Relaxed structures from a DFT study of H at the Σ3 (112)[1-10] symmetric tilt grain boundary in fcc Cu

They can include metastable forms and reference structures, such as a clean host or a free molecule. Learned potentials proposed many of the starting structures, and made any amorphous part.

A periodic cell (232 Cu and 1 H atoms), relaxed in r2SCAN with the first 20 atoms held:
233
Lattice="5.0567 6.1932 0 -5.0567 6.1932 0 0 0 42.5377" pbc="T T T"
Cu 0 0.061 0.922
Cu -1.264 4.151 0.874
Cu 1.264 4.15 0.874
Cu -2.528 6.254 0.922
Cu 0 6.254 0.922
Cu 2.528 6.254 0.922
Cu -1.264 10.344 0.874
Cu 1.264 10.344 0.874
Cu -2.529 3.63 40.982
Cu 0 3.63 40.982
Cu 2.529 3.63 40.982
Cu 0 9.823 40.982
Cu -3.793 5.758 41.424
Cu -1.264 5.758 41.424
Cu 1.264 5.758 41.424
Cu 3.793 5.758 41.424
Cu -1.264 1.926 42.401
Cu 1.264 1.926 42.401
Cu -1.264 8.119 42.401
Cu 1.264 8.119 42.401
Cu 0.001 2.326 2.024
Cu -2.527 8.52 2.024
Cu 0.001 8.52 2.024
Cu 2.53 8.52 2.024
Cu -3.791 6.574 2.956
Cu -1.263 6.574 2.956
Cu 1.266 6.574 2.956
Cu 3.794 6.574 2.956
Cu -2.526 4.488 3.241
Cu 0.003 4.488 3.241
Cu 2.531 4.488 3.242
Cu 0.003 10.681 3.241
Cu -1.262 2.522 4.21
Cu 1.266 2.522 4.21
Cu -1.262 8.716 4.21
Cu 1.266 8.716 4.21
Cu 0.001 0.469 5.029
Cu -2.527 6.662 5.029
Cu 0.001 6.662 5.029
Cu 2.529 6.662 5.029
Cu -1.264 4.597 5.559
Cu 1.264 4.597 5.56
Cu -1.264 10.79 5.56
Cu 1.264 10.79 5.559
Cu 0 2.56 6.397
Cu -2.528 8.753 6.397
Cu 0 8.753 6.397
Cu 2.528 8.753 6.397
Cu -3.794 6.681 7.157
Cu -1.266 6.681 7.157
Cu 1.263 6.681 7.156
Cu 3.791 6.681 7.156
Cu -2.531 4.619 7.803
Cu -0.003 4.619 7.803
Cu 2.525 4.619 7.803
Cu -0.003 10.812 7.803
Cu -1.267 2.564 8.583
Cu 1.261 2.564 8.582
Cu -1.268 8.757 8.582
Cu 1.261 8.758 8.583
Cu -0.005 0.496 9.32
Cu -2.533 6.689 9.32
Cu -0.004 6.689 9.32
Cu 2.524 6.689 9.319
Cu -1.27 4.628 10.013
Cu 1.259 4.627 10.014
Cu -1.27 10.821 10.013
Cu 1.258 10.821 10.013
Cu -0.005 2.567 10.77
Cu -2.534 8.76 10.771
Cu -0.006 8.76 10.77
Cu 2.522 8.76 10.77
Cu -3.8 6.696 11.498
Cu -1.271 6.696 11.498
Cu 1.258 6.696 11.498
Cu 3.785 6.696 11.498
Cu -2.536 4.632 12.207
Cu -0.008 4.632 12.207
Cu 2.52 4.632 12.208
Cu -0.008 10.825 12.207
Cu -1.272 2.57 12.963
Cu 1.256 2.571 12.964
Cu -1.272 8.764 12.964
Cu 1.255 8.763 12.963
Cu -0.011 0.507 13.68
Cu -2.538 6.701 13.679
Cu -0.008 6.701 13.68
Cu 2.519 6.701 13.683
Cu -1.274 4.635 14.391
Cu 1.254 4.636 14.395
Cu 3.782 4.636 14.395
Cu 1.254 10.829 14.391
Cu -0.011 2.574 15.167
Cu -2.539 8.767 15.168
Cu -0.01 8.767 15.167
Cu 2.518 8.766 15.164
Cu -3.806 6.709 15.855
Cu -1.274 6.708 15.855
Cu 1.253 6.71 15.864
Cu 3.781 6.71 15.863
Cu -2.541 4.639 16.564
Cu -0.013 4.64 16.569
Cu 2.516 4.639 16.572
Cu -0.012 10.833 16.569
Cu -1.281 2.581 17.389
Cu 1.246 2.577 17.388
Cu -1.273 8.771 17.389
Cu 1.254 8.775 17.389
Cu -0.016 0.526 18.026
Cu -2.542 6.716 18.013
Cu -0.011 6.719 18.026
Cu 2.515 6.721 18.027
Cu -1.284 4.64 18.734
Cu 1.247 4.641 18.736
Cu 3.781 4.641 18.736
Cu 1.255 10.834 18.734
Cu -2.543 8.824 19.64
Cu -0.028 2.616 19.681
Cu -0.002 8.81 19.683
Cu 2.513 8.801 19.697
Cu -3.834 6.67 20.141
Cu -1.252 6.67 20.14
Cu 1.253 6.678 20.155
Cu 3.774 6.678 20.154
Cu -1.275 4.285 21.128
Cu 1.25 4.283 21.13
H -2.542 7.572 21.103
Cu -1.28 10.477 21.13
Cu 1.244 10.478 21.128
Cu -1.283 2.069 22.165
Cu 1.22 2.069 22.231
Cu -2.544 6.136 22.19
Cu 0.001 6.145 22.186
Cu 2.513 6.154 22.184
Cu -1.253 8.263 22.229
Cu 1.251 8.262 22.164
Cu -0.033 12.338 22.186
Cu -2.545 3.915 23.302
Cu -0.02 3.914 23.309
Cu 2.512 3.92 23.313
Cu -0.013 10.107 23.308
Cu -3.811 5.878 24.224
Cu -1.278 5.879 24.224
Cu 1.251 5.878 24.232
Cu 3.774 5.878 24.231
Cu 2.512 7.965 24.544
Cu -0.018 1.767 24.555
Cu -2.545 7.96 24.573
Cu -0.014 7.96 24.554
Cu -1.282 3.747 25.498
Cu 1.246 3.747 25.501
Cu -1.278 9.941 25.501
Cu 1.25 9.94 25.498
Cu -2.543 5.807 26.307
Cu -0.016 5.804 26.307
Cu 2.514 5.804 26.31
Cu -0.013 11.998 26.307
Cu -1.278 1.674 26.855
Cu 1.249 1.675 26.863
Cu -1.276 7.868 26.863
Cu 1.251 7.867 26.855
Cu -2.542 3.714 27.685
Cu -0.015 3.713 27.686
Cu 2.515 3.713 27.685
Cu -0.012 9.906 27.686
Cu -3.805 5.783 28.441
Cu -1.277 5.784 28.441
Cu 1.251 5.783 28.441
Cu 3.781 5.783 28.441
Cu -0.012 1.65 29.097
Cu -2.539 7.844 29.097
Cu -0.009 7.844 29.097
Cu 2.518 7.843 29.093
Cu -1.275 3.705 29.87
Cu 1.254 3.705 29.87
Cu -1.275 9.898 29.87
Cu 1.254 9.898 29.871
Cu -2.538 5.771 30.606
Cu -0.01 5.771 30.607
Cu 2.519 5.771 30.606
Cu -0.009 11.964 30.607
Cu -1.273 1.638 31.303
Cu 1.256 1.639 31.303
Cu -1.272 7.832 31.303
Cu 1.256 7.832 31.303
Cu -2.536 3.698 32.057
Cu -0.008 3.698 32.057
Cu 2.52 3.698 32.057
Cu -0.008 9.891 32.057
Cu -3.799 5.76 32.786
Cu -1.271 5.76 32.786
Cu 1.257 5.76 32.785
Cu 3.785 5.76 32.785
Cu -0.006 1.63 33.495
Cu -2.534 7.823 33.495
Cu -0.006 7.823 33.495
Cu 2.522 7.823 33.495
Cu -1.27 3.69 34.25
Cu 1.258 9.883 34.25
Cu 1.259 3.69 34.25
Cu -1.27 9.883 34.25
Cu -2.533 5.751 34.968
Cu -0.005 5.751 34.967
Cu 2.524 5.751 34.967
Cu -0.005 11.944 34.967
Cu -1.268 1.623 35.679
Cu 1.26 1.623 35.679
Cu -1.268 7.816 35.679
Cu 1.26 7.816 35.679
Cu -2.532 3.683 36.454
Cu -0.003 3.683 36.455
Cu 2.525 3.683 36.455
Cu -0.003 9.876 36.455
Cu -3.795 5.74 37.145
Cu -1.266 5.74 37.145
Cu 1.262 5.739 37.145
Cu 3.79 5.739 37.145
Cu -0.001 1.616 37.853
Cu -2.53 7.809 37.853
Cu -0.002 7.809 37.853
Cu 2.527 7.809 37.853
Cu -1.265 3.674 38.68
Cu 1.263 3.674 38.68
Cu -1.265 9.867 38.68
Cu 1.263 9.867 38.68
Cu -2.529 5.725 39.306
Cu 0 5.725 39.306
Cu 2.528 5.725 39.306
Cu 0 11.918 39.306
Cu -1.264 1.609 40.013
Cu 1.265 1.609 40.013
Cu -1.264 7.802 40.013
Cu 1.265 7.802 40.013

A periodic cell (232 Cu and 1 H atoms), relaxed in r2SCAN with the first 20 atoms held:
233
Lattice="5.0567 6.1932 0 -5.0567 6.1932 0 0 0 42.5377" pbc="T T T"
Cu 0 0.061 0.922
Cu -1.264 4.151 0.874
Cu 1.264 4.15 0.874
Cu -2.528 6.254 0.922
Cu 0 6.254 0.922
Cu 2.528 6.254 0.922
Cu -1.264 10.344 0.874
Cu 1.264 10.344 0.874
Cu -2.529 3.63 40.982
Cu 0 3.63 40.982
Cu 2.529 3.63 40.982
Cu 0 9.823 40.982
Cu -3.793 5.758 41.424
Cu -1.264 5.758 41.424
Cu 1.264 5.758 41.424
Cu 3.793 5.758 41.424
Cu -1.264 1.926 42.401
Cu 1.264 1.926 42.401
Cu -1.264 8.119 42.401
Cu 1.264 8.119 42.401
Cu 0.001 2.331 2.025
Cu -2.527 8.524 2.024
Cu 0.002 8.524 2.024
Cu 2.53 8.524 2.024
Cu -3.791 6.585 2.959
Cu -1.262 6.585 2.959
Cu 1.266 6.585 2.959
Cu 3.795 6.585 2.959
Cu -2.525 4.5 3.233
Cu 0.003 4.5 3.233
Cu 2.532 4.501 3.233
Cu 0.003 10.694 3.233
Cu -1.261 2.543 4.209
Cu 1.267 2.543 4.209
Cu -1.261 8.736 4.209
Cu 1.267 8.736 4.209
Cu 0.002 0.497 5.032
Cu -2.526 6.69 5.032
Cu 0.002 6.69 5.031
Cu 2.53 6.69 5.031
Cu -1.263 4.626 5.553
Cu 1.266 4.626 5.552
Cu -1.263 10.819 5.553
Cu 1.266 10.819 5.552
Cu 0.001 2.594 6.396
Cu -2.527 8.787 6.396
Cu 0.001 8.788 6.396
Cu 2.53 8.788 6.396
Cu -3.792 6.719 7.158
Cu -1.264 6.718 7.158
Cu 1.264 6.718 7.157
Cu 3.793 6.719 7.158
Cu -2.53 4.659 7.799
Cu -0.001 4.659 7.799
Cu 2.527 4.659 7.799
Cu -0.001 10.852 7.799
Cu -1.265 2.607 8.582
Cu 1.263 2.607 8.582
Cu -1.266 8.8 8.582
Cu 1.263 8.8 8.582
Cu -0.003 0.542 9.32
Cu -2.53 6.734 9.32
Cu -0.001 6.734 9.319
Cu 2.525 6.735 9.319
Cu -3.796 4.675 10.01
Cu -1.267 4.675 10.011
Cu 1.261 4.676 10.012
Cu 3.789 4.676 10.01
Cu -0.004 2.618 10.77
Cu -2.532 8.811 10.77
Cu -0.004 8.81 10.769
Cu 2.526 8.81 10.769
Cu -3.797 6.749 11.497
Cu -1.267 6.749 11.498
Cu 1.26 6.749 11.5
Cu 3.787 6.749 11.498
Cu -2.533 4.686 12.204
Cu -0.005 4.687 12.208
Cu 2.523 4.687 12.208
Cu -0.006 10.88 12.204
Cu -1.27 2.628 12.963
Cu 1.259 2.627 12.964
Cu -1.269 8.821 12.963
Cu 1.259 8.82 12.96
Cu -0.008 0.567 13.676
Cu -2.533 6.76 13.677
Cu -0.006 6.761 13.685
Cu 2.522 6.761 13.685
Cu -3.8 4.697 14.387
Cu -1.272 4.699 14.393
Cu 1.257 4.697 14.396
Cu 3.786 4.698 14.393
Cu -0.012 2.636 15.166
Cu -2.531 8.83 15.166
Cu -0.004 8.832 15.165
Cu 2.518 8.832 15.164
Cu -3.801 6.771 15.848
Cu -1.271 6.775 15.864
Cu 1.256 6.774 15.866
Cu 3.784 6.775 15.864
Cu -2.541 4.705 16.568
Cu -0.011 4.707 16.574
Cu 2.522 4.707 16.574
Cu -0.005 10.898 16.568
Cu -1.287 2.648 17.388
Cu 1.255 2.668 17.355
Cu -1.261 8.841 17.389
Cu 1.255 8.831 17.391
Cu -0.027 0.573 18.023
Cu -2.521 6.765 18.023
Cu -0.009 6.789 18.039
Cu 2.518 6.789 18.039
Cu -3.803 4.68 18.737
Cu -1.273 4.697 18.74
Cu 1.255 4.718 18.742
Cu 3.783 4.698 18.74
H 1.252 1.688 18.881
Cu -0.033 2.697 19.746
Cu -2.515 8.889 19.744
Cu -0.008 8.865 19.711
Cu 2.517 8.865 19.71
Cu -3.802 6.7 20.193
Cu -1.258 6.726 20.171
Cu 1.255 6.739 20.171
Cu 3.768 6.726 20.17
Cu -1.277 4.388 21.138
Cu 1.254 4.391 21.144
Cu -1.273 10.581 21.138
Cu 1.253 10.575 21.138
Cu -1.274 2.154 22.121
Cu -1.278 8.347 22.121
Cu 1.252 8.349 22.125
Cu -0.016 0.048 22.222
Cu 1.252 2.15 22.15
Cu -2.534 6.241 22.222
Cu -0.008 6.245 22.225
Cu 2.515 6.245 22.225
Cu -2.541 3.959 23.3
Cu -0.014 3.962 23.301
Cu 2.518 3.962 23.301
Cu -0.013 10.153 23.3
Cu -3.805 5.89 24.253
Cu -1.277 5.888 24.255
Cu 1.252 5.888 24.258
Cu 3.781 5.888 24.256
Cu -0.015 1.785 24.496
Cu -2.541 7.978 24.497
Cu -0.014 7.978 24.49
Cu 2.515 7.977 24.49
Cu -1.278 3.732 25.488
Cu 1.251 3.732 25.486
Cu -1.277 9.925 25.488
Cu 1.251 9.926 25.485
Cu -2.541 5.777 26.321
Cu -0.013 5.775 26.322
Cu 2.516 5.775 26.322
Cu -0.012 11.97 26.321
Cu -1.277 1.65 26.825
Cu 1.252 1.65 26.825
Cu -1.275 7.843 26.825
Cu 1.253 7.843 26.821
Cu -2.541 3.681 27.675
Cu -0.012 3.68 27.676
Cu 2.516 3.68 27.676
Cu -0.011 9.874 27.676
Cu -3.803 5.754 28.442
Cu -1.275 5.754 28.443
Cu 1.254 5.754 28.442
Cu 3.782 5.754 28.443
Cu -0.009 1.622 29.078
Cu -2.537 7.815 29.078
Cu -0.009 7.816 29.077
Cu 2.519 7.816 29.077
Cu -1.273 3.676 29.862
Cu 1.255 3.676 29.863
Cu -1.273 9.869 29.862
Cu 1.255 9.87 29.863
Cu -2.536 5.745 30.603
Cu -0.008 5.745 30.603
Cu 2.521 5.745 30.603
Cu -0.008 11.938 30.603
Cu -1.271 1.614 31.292
Cu 1.258 1.614 31.292
Cu -1.271 7.807 31.292
Cu 1.258 7.807 31.292
Cu -2.535 3.675 32.05
Cu -0.006 3.675 32.051
Cu 2.522 3.675 32.051
Cu -0.007 9.868 32.051
Cu -3.798 5.739 32.781
Cu -1.27 5.739 32.781
Cu 1.259 5.739 32.781
Cu 3.787 5.739 32.781
Cu -0.005 1.611 33.488
Cu -2.533 7.804 33.488
Cu -0.005 7.804 33.488
Cu 2.524 7.804 33.488
Cu -1.268 3.673 34.245
Cu 1.26 3.672 34.245
Cu -1.268 9.866 34.245
Cu 1.26 9.866 34.245
Cu -2.532 5.736 34.963
Cu -0.004 5.736 34.963
Cu 2.525 5.736 34.963
Cu -0.004 11.929 34.963
Cu -1.267 1.609 35.675
Cu 1.262 1.609 35.675
Cu -1.267 7.802 35.675
Cu 1.262 7.802 35.675
Cu -2.531 3.671 36.451
Cu -0.002 3.671 36.451
Cu 2.526 3.671 36.451
Cu -0.002 9.864 36.451
Cu -3.794 5.729 37.142
Cu -1.266 5.729 37.142
Cu 1.263 5.729 37.142
Cu 3.791 5.729 37.142
Cu 0 1.607 37.851
Cu -2.529 7.801 37.851
Cu 0 7.801 37.85
Cu 2.528 7.801 37.85
Cu -1.264 3.667 38.678
Cu 1.264 3.668 38.678
Cu -1.264 9.861 38.678
Cu 1.264 9.861 38.678
Cu -2.528 5.72 39.306
Cu 0 5.72 39.305
Cu 2.528 5.72 39.306
Cu 0 11.913 39.305
Cu -1.263 1.606 40.012
Cu 1.266 1.606 40.012
Cu -1.263 7.799 40.012
Cu 1.266 7.799 40.012

A periodic cell (231 Cu and 1 H atoms), relaxed in r2SCAN with the first 20 atoms held:
232
Lattice="5.0567 6.1932 0 -5.0567 6.1932 0 0 0 42.5377" pbc="T T T"
Cu 0 0.061 0.922
Cu -1.264 4.151 0.874
Cu 1.264 4.15 0.874
Cu -2.528 6.254 0.922
Cu 0 6.254 0.922
Cu 2.528 6.254 0.922
Cu -1.264 10.344 0.874
Cu 1.264 10.344 0.874
Cu -2.529 3.63 40.982
Cu 0 3.63 40.982
Cu 2.529 3.63 40.982
Cu 0 9.823 40.982
Cu -3.793 5.758 41.424
Cu -1.264 5.758 41.424
Cu 1.264 5.758 41.424
Cu 3.793 5.758 41.424
Cu -1.264 1.926 42.401
Cu 1.264 1.926 42.401
Cu -1.264 8.119 42.401
Cu 1.264 8.119 42.401
Cu 0.002 2.323 2.029
Cu -2.527 8.517 2.028
Cu 0.002 8.517 2.028
Cu 2.53 8.517 2.028
Cu -3.791 6.565 2.957
Cu -1.262 6.564 2.958
Cu 1.266 6.565 2.958
Cu 3.794 6.565 2.958
Cu -2.525 4.478 3.256
Cu 0.003 4.478 3.255
Cu 2.532 4.478 3.255
Cu 0.004 10.672 3.255
Cu -1.261 2.506 4.219
Cu 1.267 2.506 4.219
Cu -1.261 8.699 4.219
Cu 1.267 8.699 4.219
Cu 0.002 0.446 5.035
Cu -2.526 6.639 5.034
Cu 0.002 6.64 5.035
Cu 2.53 6.64 5.035
Cu -1.263 4.575 5.577
Cu 1.266 4.574 5.576
Cu -1.263 10.768 5.575
Cu 1.265 10.768 5.576
Cu 0.001 2.533 6.409
Cu -2.527 8.726 6.41
Cu 0.001 8.726 6.409
Cu 2.53 8.726 6.409
Cu -3.792 6.652 7.168
Cu -1.264 6.652 7.168
Cu 1.264 6.652 7.168
Cu 3.793 6.652 7.168
Cu -2.53 4.589 7.821
Cu -0.001 4.589 7.822
Cu 2.527 4.589 7.82
Cu -0.002 10.782 7.821
Cu -1.266 2.531 8.598
Cu 1.263 2.531 8.599
Cu -1.265 8.724 8.599
Cu 1.263 8.724 8.598
Cu -0.002 0.461 9.336
Cu -2.531 6.654 9.336
Cu -0.003 6.654 9.337
Cu 2.526 6.654 9.336
Cu -1.268 4.591 10.034
Cu 1.261 4.591 10.034
Cu -1.268 10.784 10.034
Cu 1.261 10.784 10.034
Cu -0.004 2.527 10.79
Cu -2.532 8.721 10.789
Cu -0.003 8.721 10.79
Cu 2.525 8.72 10.79
Cu -3.796 6.655 11.52
Cu -1.27 6.655 11.52
Cu 1.26 6.655 11.518
Cu 3.788 6.655 11.519
Cu -2.534 4.588 12.232
Cu -0.005 4.589 12.23
Cu 2.523 4.589 12.231
Cu -0.006 10.782 12.231
Cu -1.27 2.525 12.986
Cu 1.259 2.524 12.987
Cu -1.27 8.717 12.987
Cu 1.258 8.718 12.986
Cu -0.007 0.46 13.705
Cu -2.535 6.652 13.71
Cu -0.007 6.653 13.705
Cu 2.522 6.653 13.704
Cu -1.27 4.587 14.42
Cu 1.258 4.585 14.421
Cu -1.272 10.778 14.421
Cu 1.255 10.78 14.42
Cu -0.008 2.522 15.192
Cu -2.537 8.713 15.195
Cu -0.008 8.715 15.192
Cu 2.521 8.715 15.191
Cu -3.806 6.656 15.891
Cu -1.268 6.656 15.891
Cu 1.256 6.653 15.886
Cu 3.783 6.653 15.886
Cu -2.538 4.583 16.594
Cu -0.007 4.582 16.603
Cu 2.519 4.579 16.604
Cu -0.012 10.776 16.603
Cu -1.272 2.516 17.411
Cu 1.255 2.522 17.424
Cu -1.275 8.715 17.424
Cu 1.251 8.709 17.411
Cu -2.539 6.659 18.043
Cu -0.023 0.461 18.063
Cu 0.001 6.654 18.063
Cu 2.517 6.652 18.055
Cu -1.278 4.567 18.766
Cu 1.255 4.584 18.782
Cu -1.278 10.777 18.782
Cu 1.255 10.76 18.765
Cu -0.001 2.542 19.705
Cu -2.541 8.746 19.74
Cu -0.024 8.735 19.705
Cu 2.516 8.736 19.669
Cu -3.804 6.614 20.15
Cu -1.275 6.614 20.15
Cu 1.27 6.608 20.221
Cu 3.763 6.609 20.22
Cu -1.277 4.153 21.156
Cu 1.27 4.246 21.17
H 2.515 7.368 21.246
Cu 1.252 10.346 21.156
Cu -1.296 10.44 21.17
Cu -2.542 6.07 22.148
Cu -0.062 6.053 22.142
Cu 0.036 12.246 22.141
Cu 1.24 2 22.191
Cu -1.271 8.194 22.189
Cu -1.297 1.894 22.326
Cu 1.266 8.087 22.327
Cu -2.543 3.852 23.328
Cu -0.014 3.856 23.307
Cu 2.514 3.886 23.283
Cu -0.016 10.05 23.307
Cu 1.287 5.888 24.08
Cu 3.739 5.889 24.079
Cu -3.81 5.863 24.192
Cu -1.276 5.863 24.192
Cu -0.024 1.744 24.595
Cu -2.544 7.95 24.57
Cu -0.007 7.937 24.595
Cu 2.513 7.949 24.657
Cu -1.273 3.763 25.508
Cu 1.254 3.777 25.466
Cu -1.284 9.97 25.466
Cu 1.244 9.957 25.508
Cu 2.515 5.845 26.232
Cu -2.542 5.834 26.276
Cu 0.008 5.839 26.252
Cu -0.035 12.032 26.252
Cu -1.275 1.704 26.896
Cu 1.25 1.705 26.853
Cu -1.274 7.898 26.853
Cu 1.251 7.897 26.895
Cu -2.541 3.749 27.683
Cu -0.003 3.752 27.67
Cu 2.517 3.754 27.656
Cu -0.021 9.944 27.67
Cu -3.81 5.818 28.41
Cu -1.269 5.818 28.409
Cu 1.259 5.817 28.41
Cu 3.776 5.817 28.41
Cu -0.006 1.684 29.099
Cu -2.538 7.877 29.082
Cu -0.013 7.877 29.098
Cu 2.519 7.875 29.108
Cu -1.271 3.739 29.858
Cu 1.258 3.739 29.854
Cu -1.277 9.932 29.854
Cu 1.252 9.932 29.858
Cu -2.537 5.803 30.584
Cu -0.007 5.801 30.588
Cu 2.52 5.8 30.592
Cu -0.01 11.994 30.588
Cu -1.27 1.667 31.301
Cu 1.259 1.667 31.296
Cu -1.273 7.861 31.295
Cu 1.256 7.86 31.3
Cu -2.535 3.726 32.045
Cu -0.006 3.725 32.046
Cu 2.522 3.725 32.046
Cu -0.008 9.918 32.046
Cu -3.798 5.785 32.772
Cu -1.271 5.785 32.772
Cu 1.258 5.785 32.775
Cu 3.787 5.785 32.775
Cu -0.004 1.653 33.488
Cu -2.533 7.846 33.488
Cu -0.006 7.846 33.488
Cu 2.523 7.847 33.49
Cu -1.269 3.711 34.241
Cu 1.26 3.711 34.242
Cu -1.269 9.904 34.242
Cu 1.259 9.905 34.241
Cu -2.532 5.77 34.958
Cu -0.004 5.77 34.959
Cu 2.525 5.77 34.96
Cu -0.004 11.963 34.959
Cu -1.267 1.64 35.673
Cu 1.261 1.64 35.673
Cu -1.267 7.833 35.673
Cu 1.261 7.833 35.673
Cu -2.531 3.698 36.448
Cu -0.002 3.698 36.449
Cu 2.526 3.698 36.449
Cu -0.003 9.891 36.449
Cu -3.794 5.752 37.139
Cu -1.266 5.752 37.139
Cu 1.262 5.752 37.14
Cu 3.791 5.753 37.14
Cu -0.001 1.627 37.848
Cu -2.529 7.821 37.848
Cu -0.001 7.82 37.849
Cu 2.528 7.82 37.848
Cu -1.264 3.682 38.677
Cu 1.264 3.682 38.678
Cu -1.264 9.875 38.678
Cu 1.264 9.875 38.677
Cu -2.528 5.731 39.303
Cu 0 5.731 39.303
Cu 2.528 5.731 39.304
Cu 0 11.925 39.303
Cu -1.263 1.613 40.01
Cu 1.266 1.613 40.01
Cu -1.263 7.806 40.01
Cu 1.265 7.806 40.01
